Relaxed structures from a DFT study of interstitial H near the interface of Al2O3 on As-terminated In0.5Ga0.5As(001)

They can include metastable forms and reference structures, such as a clean host or a free molecule. Learned potentials proposed many of the starting structures, and made any amorphous part.

A periodic cell (Al58As56Ga24H5In24O81, net moment 1 μB), relaxed in r2SCAN:
248
Lattice="11.849 0 0 0 11.7451 0 -0.5169 -0.4714 31.2563" pbc="T T T"
As 0.932 0.731 0.218
As 7.946 2.066 0.238
As 4.137 4.701 0.198
As 8.119 7.732 0.252
As 10.652 4.82 0.395
H 5.245 5.724 0.395
As 0.672 6.491 0.494
As 3.472 9.344 0.629
As 9.603 9.692 0.637
In 11.811 2.747 1.566
In 5.794 8.712 1.557
Ga 2.649 11.458 1.598
Ga 8.524 -0.005 1.746
In 5.723 2.932 1.682
Ga 9.007 5.924 1.85
Ga 2.626 5.704 1.902
In 11.693 8.6 1.884
As 4.105 1.295 3.005
As 10.087 1.378 3.107
As 7.388 4.409 3.109
As 4.187 7.181 3.183
As 7.256 10.162 3.211
As 1.425 4.106 3.302
As 1.398 10.123 3.302
As 10.137 7.268 3.505
Ga 8.693 2.823 4.572
In 5.652 11.655 4.635
Ga 2.86 2.713 4.679
In 5.718 5.708 4.696
Ga 2.811 8.63 4.676
In 11.591 11.611 4.666
In 11.724 5.637 4.778
Ga 8.653 8.727 4.763
As 1.432 1.281 6.122
As 7.315 1.358 6.067
As 4.131 10.142 6.144
As 4.183 4.189 6.175
As 10.023 4.224 6.155
As 1.459 7.177 6.171
As 7.29 7.211 6.17
As 10.044 10.156 6.188
In 11.686 2.774 7.58
Ga 2.802 5.691 7.602
Ga 8.67 5.731 7.616
In 5.72 8.69 7.65
In 11.676 8.653 7.623
Ga 2.765 11.574 7.627
Ga 8.656 11.63 7.559
In 5.794 2.775 7.669
As 10.066 1.288 9
As 4.147 1.301 9.093
As 1.412 4.256 9.068
As 7.384 4.25 9.142
As 4.141 7.158 9.074
As 10.04 7.202 9.084
As 1.415 10.121 9.111
As 7.334 10.18 9.082
In 11.647 -0.121 10.546
Ga 2.789 2.797 10.532
In 11.642 5.715 10.53
Ga 2.776 8.607 10.542
In 5.744 -0.142 10.599
Ga 8.809 2.718 10.589
In 5.727 5.715 10.572
Ga 8.696 8.714 10.557
H 10.207 2.024 11.664
As 1.393 1.382 11.989
As 7.333 1.391 12.039
As 1.365 7.173 12.012
As 7.288 7.25 12.006
As 4.174 10.046 11.996
As 10.073 10.174 12.042
As 4.121 4.248 12.056
As 10.07 4.289 12.093
Ga 2.793 -0.153 13.301
Ga 8.618 5.777 13.447
Ga 8.752 -0.014 13.482
Ga 2.672 5.674 13.488
In -0.191 8.668 13.505
In -0.168 2.79 13.597
In 5.781 2.855 13.565
In 5.742 8.652 13.61
As 4.134 1.249 14.793
As 1.426 10.258 14.82
As 4.001 7.117 14.943
As 9.974 7.167 14.897
As 7.415 10.275 14.9
As 10.121 1.348 15.143
As 1.389 4.25 15.145
As 7.308 4.43 15.067
Ga 8.779 8.798 16.339
Ga 2.845 8.866 16.279
In 5.625 -0.197 16.372
Ga 2.78 2.525 16.414
Ga 8.7 2.939 16.468
In 11.531 5.79 16.489
In -0.092 -0.222 16.617
In 5.509 5.724 16.591
As 0.755 7.982 17.511
As 6.577 7.979 17.516
H 8.422 0.335 17.731
As 2.12 0.588 17.79
As 7.316 1.374 17.764
As 4.559 3.511 17.763
As 10.647 9.477 17.944
As 4.665 9.61 17.87
As 9.984 4.517 18.243
H 1.083 7.689 18.961
Al 3.003 3.966 19.437
O 9.604 -0.229 19.737
O 1.402 4.679 19.746
O 6.877 5.904 19.822
Al -0.17 3.761 19.858
Al 6.917 7.855 19.907
O -0.004 1.974 19.962
Al 8.632 5.719 19.97
Al 1.573 1.072 20.083
Al 7.467 1.758 20.19
O 6.941 9.629 20.184
O 4.521 0.374 20.31
O 8.772 7.495 20.397
Al 10.402 1.063 20.496
O 9.135 2.348 20.518
Al 8.332 10.682 20.514
O 3.819 5.177 20.555
Al 5.625 10.838 20.614
O 2.74 2.515 20.655
O 6.103 2.814 20.703
Al 4.501 1.988 20.751
O 7.127 0.181 20.948
Al 5.474 5.759 20.874
Al 2.128 5.856 21.036
O 5.454 7.527 21.083
O 1.145 -0.104 21.284
O 2.634 7.534 21.402
O 11.145 3.881 21.585
O 8.74 4.97 21.6
O 0.385 6.405 21.593
Al 9.85 8.256 21.652
O -0.302 8.908 21.84
O 9.133 9.882 21.874
Al 9.338 3.336 22.014
Al 4.144 8.332 22.004
O 4.735 10.05 22.006
O 10.501 0.751 22.275
O 6.24 5.144 22.403
Al 1.082 7.866 22.386
Al 0.658 10.416 22.369
O 4.417 2.671 22.491
Al 6.182 3.343 22.457
O 1.986 4.776 22.494
O 7.798 2.563 22.642
Al 0.185 5.004 22.624
Al 2.712 3.208 22.729
Al 7.927 5.913 22.917
O 9.295 7.173 22.982
O 1.939 9.408 23.031
Al 9.741 10.861 23.213
Al 11.414 1.853 23.335
O 1.242 2.43 23.301
Al 4.798 10.987 23.571
O 5.894 0.755 23.74
O 10.104 3.011 23.673
O 4.108 7.726 23.709
O 11.416 10.741 23.816
O 8.476 0.031 24.005
Al 7.476 1.489 24.01
O 3.537 0.523 24.108
O 1.239 7.303 24.084
O 7.098 7.076 24.217
O 6.119 3.158 24.307
O -0.403 5.18 24.312
Al 4.638 1.949 24.426
O 8.315 4.865 24.38
O 6.14 10.015 24.361
O 9.066 9.447 24.524
O 3.226 3.304 24.607
Al 8.819 7.725 24.618
Al 2.589 8.573 24.557
Al 5.402 7.191 24.774
O 3.774 9.975 24.842
Al 9.96 4.305 24.899
O -0.031 1.408 25.014
Al 7.721 10.454 24.954
Al 6.684 4.629 25.105
Al 1.53 2.397 25.203
O 5.124 5.486 25.26
Al 0.827 6.081 25.315
Al -0.126 -0.282 25.398
Al 3.025 -0.292 25.663
O 7.902 1.667 25.804
Al 3.611 4.618 25.8
O 2.489 5.905 25.932
O 1.362 10.742 25.929
O 9.58 6.966 25.952
Al 5.325 9.852 25.983
O 0.986 3.696 26.229
O 2.462 1.307 26.275
O 4.945 1.973 26.254
O 5.335 8.094 26.307
O 2.247 8.439 26.316
O 9.864 3.459 26.445
O 10.32 0.035 26.478
Al 9.534 1.666 26.595
O 7.116 10.257 26.589
Al 6.56 2.326 26.763
O 6.824 4.09 26.751
O 0.308 6.705 26.898
O 4.421 11.115 26.871
Al 10.598 7.544 27.237
O 11.154 9.244 27.258
Al 1.148 9.554 27.337
O 3.518 3.856 27.443
Al 3.506 2.035 27.53
Al 2.156 6.981 27.47
Al 1.111 3.658 27.969
Al 5.216 7.617 28.04
Al 10.631 10.816 27.986
O 3.845 6.525 28.242
Al 9.699 3.704 28.301
Al 6.764 4.844 28.345
Al 7.697 10.014 28.254
O 9.386 1.928 28.367
O 6.904 2.019 28.428
O 6.599 6.58 28.416
O 8.414 8.46 28.364
O 0.472 11.126 28.367
O 1.857 2.13 28.609
Al 4.756 11.216 28.638
O 11.361 4.101 28.676
O 1.692 5.292 28.693
O 1.78 8.441 28.656
O 9.055 11.11 28.718
O 8.472 4.91 28.757
O 10.352 6.753 28.83
O 4.711 9.156 28.774
O 4.459 1.336 28.894
Al 3.626 4.889 28.97
O 6.552 11.168 29.006
Al 8.449 6.856 29.091
Al 8.006 0.801 29.205
O 5.43 4.096 29.212
O 2.981 11.034 29.177
Al 1.558 0.457 29.343
Al -0.076 5.728 29.345
Al 3.067 9.271 29.579
Al 5.672 2.352 29.701
H 9.514 9.425 30.465

A periodic cell (Al58As56Ga24H5In24O81, net moment 1 μB), relaxed in r2SCAN:
248
Lattice="11.849 0 0 0 11.7451 0 -0.5169 -0.4714 31.2563" pbc="T T T"
As 0.926 0.742 0.216
As 7.943 2.075 0.234
As 4.133 4.71 0.197
As 8.113 7.745 0.251
As 10.645 4.837 0.396
H 5.241 5.734 0.392
As 0.668 6.503 0.489
As 3.466 9.357 0.631
As 9.597 9.706 0.633
In 11.801 2.759 1.561
In 5.788 8.724 1.555
Ga 2.645 11.472 1.598
Ga 8.518 0.01 1.742
In 5.72 2.942 1.675
Ga 2.62 5.716 1.896
Ga 9.002 5.944 1.853
In 11.691 8.615 1.873
As 4.107 1.306 3.002
As 10.079 1.391 3.105
As 7.384 4.419 3.102
As 4.18 7.192 3.177
As 7.249 10.18 3.206
As 1.416 4.119 3.294
As 1.389 10.136 3.298
As 10.135 7.293 3.505
Ga 8.686 2.839 4.572
In 5.651 11.669 4.64
Ga 2.855 2.727 4.663
In 5.708 5.713 4.682
Ga 2.802 8.643 4.67
In 11.576 11.619 4.662
In 11.717 5.653 4.769
Ga 8.651 8.759 4.761
As 1.427 1.291 6.1
As 7.321 1.367 6.076
As 7.285 7.224 6.14
As 4.122 10.151 6.139
As 4.167 4.203 6.165
As 10.02 4.238 6.151
As 1.452 7.188 6.166
As 10.031 10.185 6.206
Ga 8.662 -0.078 7.609
In 5.769 2.775 7.648
In 11.695 2.783 7.563
Ga 2.792 5.705 7.602
Ga 8.672 5.768 7.591
In 5.718 8.688 7.627
In 11.662 8.66 7.616
Ga 2.743 11.582 7.611
As 10.085 1.357 9.036
As 4.101 1.329 9.077
As 1.394 4.278 9.061
As 7.316 4.324 9.089
As 4.125 7.182 9.066
As 10.03 7.216 9.086
As 1.397 10.132 9.102
As 7.306 10.179 9.076
In 11.636 -0.125 10.55
Ga 2.752 2.82 10.532
Ga 8.767 2.893 10.471
In 11.614 5.716 10.541
Ga 2.749 8.611 10.537
In 5.683 5.745 10.591
Ga 8.677 8.723 10.565
In 5.634 11.564 10.556
H 8.4 0.18 10.93
As 7.561 1.185 11.819
As 1.376 1.379 11.993
As 1.368 7.154 12.005
As 7.301 7.227 12.015
As 4.139 10.024 12.02
As 4.121 4.224 12.059
As 10.075 4.228 12.064
As 10.094 10.148 12.063
Ga 2.771 -0.158 13.322
Ga 8.654 5.723 13.424
In 5.841 2.812 13.513
Ga 2.677 5.661 13.485
In -0.173 8.636 13.509
Ga 8.831 -0.055 13.586
In -0.167 2.79 13.604
In 5.755 8.638 13.61
As 4.147 1.248 14.772
As 1.42 10.241 14.835
As 4.008 7.108 14.94
As 9.972 7.148 14.886
As 7.408 10.267 14.927
As 1.39 4.245 15.143
As 7.326 4.412 15.065
As 10.155 1.359 15.198
Ga 8.784 8.775 16.344
Ga 2.853 8.853 16.283
In 5.607 -0.194 16.382
Ga 2.787 2.517 16.405
Ga 8.703 2.945 16.496
In 11.527 5.783 16.485
In 5.522 5.712 16.584
In -0.074 -0.243 16.652
As 0.759 7.966 17.514
As 6.577 7.971 17.52
H 8.412 0.326 17.736
As 2.142 0.578 17.798
As 7.311 1.369 17.769
As 4.557 3.508 17.759
As 4.667 9.602 17.877
As 10.647 9.455 17.956
As 9.986 4.517 18.25
H 1.088 7.667 18.963
Al 3.005 3.965 19.436
O 9.606 -0.23 19.736
O 1.404 4.677 19.747
O 6.877 5.902 19.825
Al -0.167 3.758 19.86
Al 6.918 7.854 19.91
O 0 1.971 19.96
Al 8.632 5.718 19.972
Al 1.577 1.069 20.084
Al 7.467 1.757 20.193
O 6.943 9.627 20.187
O 4.524 0.372 20.314
O 8.772 7.493 20.4
Al 10.404 1.062 20.496
O 9.136 2.346 20.519
Al 8.335 10.681 20.514
O 3.82 5.176 20.555
Al 5.628 10.836 20.618
O 2.742 2.515 20.656
O 6.103 2.814 20.704
Al 4.502 1.986 20.754
Al 5.474 5.758 20.875
O 7.13 0.179 20.952
Al 2.128 5.856 21.035
O 5.455 7.526 21.086
O 1.147 -0.103 21.289
O 2.634 7.533 21.402
O 11.147 3.877 21.587
O 8.743 4.969 21.602
O 0.384 6.405 21.593
Al 9.851 8.256 21.653
O -0.301 8.908 21.842
O 9.134 9.881 21.875
Al 9.339 3.335 22.014
Al 4.143 8.332 22.005
O 4.735 10.049 22.008
O 10.502 0.751 22.275
O 6.24 5.144 22.405
Al 1.083 7.865 22.386
Al 0.658 10.415 22.371
O 4.417 2.671 22.493
Al 6.182 3.343 22.458
O 1.987 4.777 22.495
O 7.798 2.562 22.642
Al 0.186 5.003 22.624
Al 2.713 3.209 22.73
Al 7.927 5.913 22.917
O 9.295 7.173 22.983
O 1.939 9.408 23.032
Al 9.741 10.861 23.214
Al 11.414 1.854 23.335
O 1.242 2.432 23.301
Al 4.797 10.987 23.572
O 5.894 0.755 23.742
O 10.103 3.01 23.673
O 4.107 7.727 23.71
O 11.415 10.741 23.818
O 8.476 0.032 24.005
Al 7.476 1.489 24.01
O 3.536 0.524 24.108
O 1.238 7.304 24.085
O 7.097 7.077 24.218
O 6.119 3.16 24.308
O 11.446 5.18 24.311
Al 4.638 1.951 24.426
O 8.315 4.866 24.38
O 6.139 10.015 24.361
O 9.064 9.448 24.525
O 3.226 3.307 24.607
Al 8.818 7.726 24.618
Al 2.588 8.573 24.558
Al 5.401 7.194 24.775
O 3.772 9.976 24.843
Al 9.96 4.306 24.898
O -0.031 1.409 25.014
Al 7.72 10.455 24.953
Al 6.684 4.632 25.104
Al 1.529 2.399 25.203
O 5.123 5.488 25.26
Al 0.826 6.081 25.316
Al -0.127 -0.28 25.398
Al 3.024 -0.29 25.664
O 7.902 1.669 25.803
Al 3.61 4.621 25.799
O 2.487 5.907 25.932
O 1.361 10.744 25.93
O 9.578 6.967 25.951
Al 5.324 9.855 25.983
O 0.984 3.699 26.229
O 2.46 1.309 26.275
O 4.943 1.975 26.253
O 5.334 8.097 26.308
O 2.244 8.441 26.317
O 9.863 3.461 26.444
O 10.319 0.037 26.478
Al 9.533 1.669 26.595
O 7.114 10.261 26.589
O 6.823 4.094 26.75
Al 6.558 2.33 26.76
O 0.306 6.707 26.899
O 4.419 11.117 26.872
Al 10.596 7.546 27.236
O 11.152 9.247 27.257
Al 1.146 9.556 27.337
O 3.517 3.858 27.442
Al 3.504 2.038 27.529
Al 2.154 6.982 27.47
Al 1.108 3.661 27.969
Al 5.214 7.621 28.042
Al 10.628 10.819 27.986
O 3.843 6.528 28.242
Al 9.697 3.708 28.299
Al 6.762 4.847 28.344
Al 7.694 10.018 28.254
O 9.384 1.932 28.366
O 6.902 2.021 28.425
O 6.597 6.583 28.417
O 8.41 8.465 28.362
O 0.469 11.128 28.368
O 1.854 2.134 28.608
Al 4.754 11.219 28.639
O 11.358 4.105 28.676
O 1.69 5.295 28.692
O 1.777 8.444 28.656
O 9.053 11.114 28.716
O 8.47 4.913 28.756
O 10.348 6.758 28.828
O 4.707 9.16 28.775
O 4.456 1.339 28.894
Al 3.624 4.892 28.969
O 6.549 11.171 29.007
Al 8.446 6.86 29.09
Al 8.004 0.806 29.203
O 5.428 4.099 29.211
O 2.977 11.039 29.175
Al 1.554 0.461 29.342
Al -0.079 5.734 29.342
Al 3.063 9.276 29.58
Al 5.672 2.356 29.697
H 9.502 9.44 30.461

A periodic cell (Al58As56Ga24H5In24O81, charge +1), relaxed in r2SCAN:
248
Lattice="11.849 0 0 0 11.7451 0 -0.5169 -0.4714 31.2563" pbc="T T T"
As 0.928 0.718 0.219
As 7.958 2.062 0.242
As 4.14 4.704 0.203
As 8.118 7.725 0.253
As 10.648 4.806 0.386
H 5.244 5.731 0.404
As 0.666 6.478 0.48
As 3.469 9.333 0.629
As 9.603 9.685 0.634
In 5.797 8.708 1.538
In 11.814 2.741 1.553
Ga 2.654 11.451 1.587
Ga 8.524 -0.009 1.732
In 5.732 2.933 1.659
Ga 9.008 5.911 1.838
Ga 2.62 5.704 1.893
In 11.701 8.592 1.86
As 4.121 1.293 2.983
As 10.087 1.375 3.101
As 7.389 4.404 3.107
As 4.188 7.18 3.174
As 7.255 10.158 3.2
As 1.422 4.101 3.294
As 1.401 10.114 3.289
As 10.144 7.257 3.484
Ga 2.88 2.711 4.64
Ga 8.696 2.82 4.559
In 11.593 11.605 4.638
In 5.652 11.652 4.617
In 5.717 5.706 4.681
Ga 2.813 8.626 4.661
Ga 8.651 8.708 4.72
In 11.723 5.634 4.762
As 1.46 1.272 6.08
As 7.317 1.354 6.066
As 4.133 10.141 6.132
As 10.052 10.12 6.144
As 4.18 4.187 6.161
As 10.016 4.227 6.159
As 1.463 7.168 6.158
As 7.288 7.216 6.156
In -0.081 2.823 7.503
Ga 8.62 11.55 7.49
In 5.753 2.738 7.649
Ga 2.804 5.691 7.591
Ga 8.698 5.777 7.599
In 11.681 8.642 7.602
In 5.72 8.694 7.635
Ga 2.769 11.573 7.609
As 10.298 1.061 8.795
As 4.121 1.301 9.102
As 1.415 4.274 9.077
As 7.287 4.332 9.083
As 4.128 7.177 9.059
As 10.04 7.225 9.09
As 1.437 10.095 9.091
As 7.325 10.18 9.087
H 9.432 1.992 9.658
Ga 2.776 2.81 10.54
In 11.631 5.735 10.528
Ga 2.781 8.607 10.546
In 5.728 -0.133 10.588
In 5.666 5.773 10.605
Ga 8.683 8.718 10.567
In -0.122 11.531 10.608
Ga 8.425 3.153 10.861
As 1.379 1.4 12.005
As 1.359 7.179 12.012
As 7.295 7.247 12.023
As 4.174 10.054 11.998
As 7.322 1.387 12.072
As 4.113 4.244 12.071
As 10.112 4.294 12.132
As 10.056 10.174 12.063
Ga 2.786 -0.151 13.312
Ga 8.777 -0.003 13.534
Ga 2.661 5.681 13.494
Ga 8.64 5.778 13.471
In -0.194 8.664 13.523
In 5.757 2.863 13.617
In 5.742 8.66 13.621
In -0.165 2.775 13.654
As 4.116 1.245 14.81
As 1.417 10.262 14.822
As 3.997 7.124 14.936
As 9.969 7.181 14.917
As 7.402 10.293 14.91
As 7.311 4.438 15.078
As 10.117 1.353 15.187
As 1.381 4.268 15.154
Ga 2.843 8.87 16.275
In 5.613 -0.184 16.401
Ga 2.77 2.539 16.427
Ga 8.77 8.813 16.352
Ga 8.687 2.955 16.507
In 11.522 5.799 16.512
In -0.087 -0.229 16.641
In 5.499 5.738 16.595
As 0.757 7.988 17.514
As 6.574 7.987 17.516
H 8.413 0.341 17.744
As 4.558 3.53 17.748
As 2.125 0.587 17.788
As 7.306 1.38 17.788
As 4.652 9.606 17.867
As 10.644 9.48 17.955
As 9.983 4.517 18.252
H 1.092 7.704 18.964
Al 3.008 3.964 19.441
O 9.608 -0.228 19.736
O 1.405 4.678 19.747
O 6.872 5.91 19.819
Al -0.164 3.759 19.867
Al 6.915 7.861 19.913
O -0.002 1.974 19.958
Al 8.625 5.723 19.977
Al 1.575 1.072 20.082
Al 7.463 1.763 20.222
O 6.941 9.637 20.18
O 4.533 0.365 20.309
O 8.771 7.498 20.396
Al 10.404 1.064 20.5
O 9.138 2.351 20.519
Al 8.338 10.683 20.518
O 2.749 2.504 20.621
O 3.82 5.176 20.556
Al 5.639 10.842 20.645
O 6.085 2.811 20.711
Al 4.491 1.971 20.776
Al 5.471 5.763 20.877
O 7.138 0.181 20.972
Al 2.129 5.855 21.039
O 5.453 7.533 21.084
O 1.148 -0.105 21.281
O 2.635 7.532 21.404
O 11.146 3.882 21.59
O 8.737 4.972 21.602
O 0.385 6.405 21.595
Al 9.853 8.254 21.656
O -0.299 8.908 21.839
O 9.135 9.879 21.876
Al 9.337 3.339 22.018
Al 4.14 8.333 22.012
O 4.739 10.049 22.019
O 10.503 0.753 22.277
O 6.236 5.146 22.404
Al 1.083 7.866 22.388
Al 0.662 10.415 22.368
O 4.402 2.67 22.502
Al 6.172 3.346 22.464
O 1.985 4.78 22.501
O 7.791 2.562 22.634
Al 0.183 5.007 22.63
Al 2.714 3.225 22.782
Al 7.924 5.914 22.922
O 9.296 7.171 22.984
O 1.943 9.407 23.03
Al 9.742 10.856 23.218
Al 11.411 1.854 23.343
O 1.241 2.432 23.317
Al 4.798 10.985 23.584
O 5.893 0.756 23.737
O 10.099 3.011 23.676
O 4.107 7.724 23.714
O 11.418 10.739 23.815
O 8.477 0.031 24.005
Al 7.478 1.487 24.006
O 3.537 0.521 24.12
O 1.235 7.306 24.088
O 7.098 7.079 24.217
O 6.115 3.159 24.31
O -0.403 5.178 24.319
Al 4.641 1.944 24.437
O 8.311 4.864 24.383
O 6.142 10.019 24.371
O 9.068 9.448 24.526
O 3.227 3.306 24.625
Al 8.819 7.727 24.619
Al 2.588 8.573 24.561
Al 5.403 7.193 24.778
O 3.774 9.972 24.85
Al 9.958 4.307 24.903
O -0.04 1.403 25.022
Al 7.725 10.456 24.961
Al 6.683 4.628 25.111
Al 1.52 2.388 25.221
O 5.124 5.488 25.267
Al 0.822 6.087 25.322
Al -0.129 -0.289 25.4
Al 3.024 -0.297 25.672
O 7.904 1.666 25.802
Al 3.613 4.622 25.812
O 2.482 5.901 25.938
O 1.36 10.737 25.932
O 9.58 6.965 25.952
Al 5.329 9.852 25.991
O 0.981 3.685 26.244
O 2.46 1.301 26.287
O 4.948 1.965 26.26
O 5.339 8.093 26.313
O 2.244 8.434 26.32
O 9.862 3.458 26.447
O 10.317 0.027 26.48
Al 9.538 1.664 26.591
O 7.119 10.26 26.597
Al 6.564 2.322 26.764
O 6.822 4.086 26.755
O 0.305 6.7 26.914
O 4.42 11.111 26.881
Al 10.593 7.545 27.239
O 11.154 9.242 27.261
Al 1.146 9.548 27.339
O 3.524 3.852 27.45
Al 3.509 2.031 27.536
Al 2.159 6.978 27.473
Al 1.11 3.65 27.981
Al 5.22 7.615 28.044
Al 10.632 10.815 27.989
O 3.849 6.521 28.245
Al 9.7 3.701 28.3
Al 6.764 4.838 28.349
Al 7.698 10.013 28.26
O 9.389 1.924 28.365
O 6.909 2.017 28.43
O 6.601 6.574 28.421
O 8.411 8.458 28.369
O 0.474 11.122 28.372
O 1.861 2.126 28.622
Al 4.76 11.212 28.646
O 11.36 4.102 28.681
O 1.697 5.288 28.698
O 1.78 8.436 28.66
O 9.059 11.105 28.727
O 8.472 4.905 28.761
O 10.346 6.754 28.831
O 4.714 9.152 28.782
O 4.461 1.332 28.901
Al 3.629 4.886 28.972
O 6.555 11.168 29.015
Al 8.446 6.85 29.085
Al 8.013 0.8 29.202
O 5.432 4.092 29.222
O 2.984 11.031 29.189
Al 1.56 0.451 29.344
Al -0.071 5.736 29.322
Al 3.068 9.266 29.579
Al 5.677 2.347 29.698
H 9.502 9.419 30.459

A periodic cell (Al58As56Ga24H5In24O81, charge +1), relaxed in r2SCAN:
248
Lattice="11.849 0 0 0 11.7451 0 -0.5169 -0.4714 31.2563" pbc="T T T"
As 0.918 0.725 0.212
As 7.944 2.062 0.242
As 4.133 4.708 0.203
As 8.105 7.72 0.253
As 10.643 4.814 0.387
H 5.237 5.733 0.407
As 0.662 6.484 0.477
As 3.457 9.337 0.631
As 9.588 9.681 0.633
In 11.812 2.749 1.547
In 5.783 8.7 1.538
Ga 2.633 11.452 1.585
Ga 8.504 -0.014 1.72
In 5.715 2.935 1.659
Ga 8.997 5.911 1.84
Ga 2.612 5.706 1.893
In 11.691 8.596 1.858
As 4.082 1.306 2.983
As 10.078 1.37 3.079
As 7.376 4.401 3.108
As 4.175 7.18 3.179
As 7.238 10.157 3.197
As 1.412 4.107 3.298
As 1.384 10.116 3.295
As 10.137 7.257 3.485
Ga 8.703 2.814 4.536
In 5.6 11.637 4.588
In 11.586 11.632 4.633
Ga 2.853 2.722 4.666
In 5.705 5.704 4.684
Ga 2.794 8.623 4.668
Ga 8.635 8.7 4.715
In 11.712 5.634 4.771
As 7.261 1.368 6.033
As 1.429 1.277 6.113
As 10.004 4.212 6.149
As 4.11 10.138 6.14
As 10.066 10.116 6.142
As 4.173 4.191 6.173
As 1.449 7.171 6.17
As 7.28 7.212 6.157
Ga 8.366 11.348 7.299
In -0.091 2.853 7.537
Ga 2.809 5.706 7.606
Ga 8.665 5.741 7.601
In 11.671 8.624 7.643
In 5.686 8.666 7.635
Ga 2.758 11.577 7.626
In 5.748 2.762 7.682
H 9.333 0.772 8.466
As 4.122 1.296 9.111
As 1.434 4.295 9.091
As 7.325 4.292 9.109
As 4.128 7.168 9.091
As 10.037 7.18 9.09
As 1.413 10.115 9.101
As 7.289 10.147 9.116
As 10.313 1.591 9.335
In 5.739 -0.102 10.63
Ga 2.785 2.812 10.553
Ga 8.699 2.936 10.645
In 5.704 5.739 10.603
In 11.637 5.719 10.57
Ga 2.776 8.622 10.562
Ga 8.709 8.681 10.568
In -0.114 11.551 10.658
As 1.415 1.402 12.041
As 7.373 1.417 12.04
As 1.371 7.183 12.023
As 7.303 7.238 12.026
As 4.188 10.055 12.007
As 4.128 4.242 12.076
As 10.098 4.273 12.128
As 10.059 10.155 12.063
Ga 2.818 -0.15 13.34
Ga 8.763 -0.006 13.512
Ga 2.678 5.679 13.502
Ga 8.657 5.757 13.461
In -0.187 8.659 13.537
In 5.799 2.852 13.588
In 5.757 8.654 13.627
In -0.158 2.799 13.651
As 4.153 1.255 14.815
As 1.428 10.264 14.83
As 4.01 7.122 14.945
As 9.973 7.17 14.917
As 7.417 10.287 14.913
As 7.32 4.435 15.077
As 10.126 1.347 15.169
As 1.398 4.268 15.164
Ga 2.852 8.869 16.284
In 5.633 -0.187 16.404
Ga 2.79 2.536 16.427
Ga 8.787 8.808 16.354
Ga 8.701 2.947 16.493
In 11.533 5.799 16.514
In -0.083 -0.222 16.641
In 5.516 5.731 16.6
As 0.765 7.989 17.519
As 6.586 7.984 17.517
H 8.431 0.341 17.747
As 2.133 0.591 17.791
As 7.323 1.378 17.785
As 4.569 3.524 17.763
As 4.665 9.607 17.871
As 10.654 9.483 17.96
As 9.988 4.516 18.25
H 1.1 7.705 18.969
Al 3.011 3.967 19.444
O 9.61 -0.229 19.739
O 1.408 4.679 19.748
O 6.876 5.91 19.822
Al -0.162 3.759 19.866
Al 6.92 7.86 19.913
O 0.002 1.973 19.961
Al 8.63 5.723 19.975
Al 1.579 1.073 20.085
Al 7.469 1.763 20.216
O 6.943 9.635 20.183
O 4.531 0.37 20.309
O 8.775 7.498 20.398
Al 10.408 1.063 20.5
O 9.142 2.351 20.52
Al 8.338 10.683 20.519
O 2.749 2.511 20.642
O 3.822 5.178 20.56
Al 5.637 10.842 20.635
O 6.094 2.814 20.709
Al 4.499 1.978 20.77
Al 5.475 5.763 20.878
O 7.136 0.182 20.966
Al 2.131 5.857 21.041
O 5.456 7.532 21.085
O 1.151 -0.105 21.283
O 2.636 7.534 21.406
O 11.148 3.881 21.59
O 8.741 4.972 21.602
O 0.386 6.406 21.596
Al 9.855 8.255 21.656
O -0.298 8.909 21.842
O 9.136 9.88 21.878
Al 9.341 3.339 22.016
Al 4.144 8.334 22.01
O 4.738 10.051 22.015
O 10.505 0.751 22.277
O 6.241 5.147 22.406
Al 1.084 7.866 22.391
Al 0.663 10.416 22.37
O 4.412 2.67 22.501
Al 6.179 3.347 22.463
O 1.987 4.778 22.5
O 7.795 2.563 22.635
Al 0.185 5.007 22.629
Al 2.714 3.216 22.756
Al 7.928 5.915 22.92
O 9.298 7.173 22.985
O 1.942 9.408 23.034
Al 9.745 10.859 23.217
Al 11.414 1.855 23.34
O 1.243 2.429 23.311
Al 4.799 10.986 23.579
O 5.896 0.755 23.74
O 10.101 3.011 23.675
O 4.109 7.727 23.714
O 11.42 10.742 23.817
O 8.479 0.031 24.006
Al 7.479 1.488 24.007
O 3.538 0.522 24.115
O 1.238 7.303 24.091
O 7.1 7.079 24.22
O 6.12 3.159 24.311
O -0.402 5.179 24.318
Al 4.641 1.947 24.431
O 8.315 4.866 24.382
O 6.142 10.016 24.367
O 9.069 9.449 24.529
O 3.228 3.306 24.617
Al 8.82 7.727 24.619
Al 2.59 8.573 24.56
Al 5.404 7.195 24.778
O 3.774 9.974 24.849
Al 9.96 4.306 24.9
O -0.038 1.41 25.022
Al 7.724 10.456 24.958
Al 6.685 4.632 25.108
Al 1.526 2.395 25.211
O 5.126 5.489 25.265
Al 0.827 6.08 25.323
Al -0.126 -0.283 25.399
Al 3.025 -0.294 25.668
O 7.907 1.667 25.802
Al 3.615 4.621 25.804
O 2.489 5.905 25.939
O 1.361 10.742 25.935
O 9.58 6.967 25.954
Al 5.327 9.854 25.987
O 0.986 3.694 26.238
O 2.46 1.305 26.282
O 4.948 1.967 26.257
O 5.338 8.096 26.313
O 2.244 8.438 26.32
O 9.865 3.46 26.445
O 10.32 0.03 26.481
Al 9.54 1.666 26.59
O 7.117 10.263 26.595
Al 6.564 2.325 26.758
O 6.823 4.089 26.753
O 0.309 6.697 26.916
O 4.418 11.112 26.88
Al 10.598 7.545 27.236
O 11.154 9.242 27.262
Al 1.146 9.552 27.338
O 3.526 3.854 27.446
Al 3.51 2.034 27.529
Al 2.164 6.982 27.47
Al 1.11 3.652 27.976
Al 5.221 7.618 28.044
Al 10.631 10.815 27.988
O 3.848 6.526 28.249
Al 9.7 3.705 28.295
Al 6.763 4.838 28.347
Al 7.695 10.019 28.258
O 9.388 1.927 28.365
O 6.907 2.022 28.427
O 6.6 6.575 28.419
O 8.402 8.463 28.377
O 0.473 11.122 28.373
O 1.859 2.128 28.617
Al 4.758 11.215 28.644
O 11.36 4.105 28.678
O 1.7 5.285 28.699
O 1.781 8.439 28.66
O 9.058 11.109 28.725
O 8.471 4.906 28.76
O 10.344 6.757 28.829
O 4.714 9.155 28.786
O 4.458 1.335 28.898
Al 3.627 4.888 28.968
O 6.553 11.174 29.014
Al 8.444 6.851 29.08
Al 8.012 0.804 29.197
O 5.43 4.095 29.223
O 2.983 11.034 29.191
Al 1.56 0.455 29.34
Al -0.069 5.741 29.314
Al 3.067 9.269 29.579
Al 5.674 2.35 29.692
H 9.483 9.417 30.459
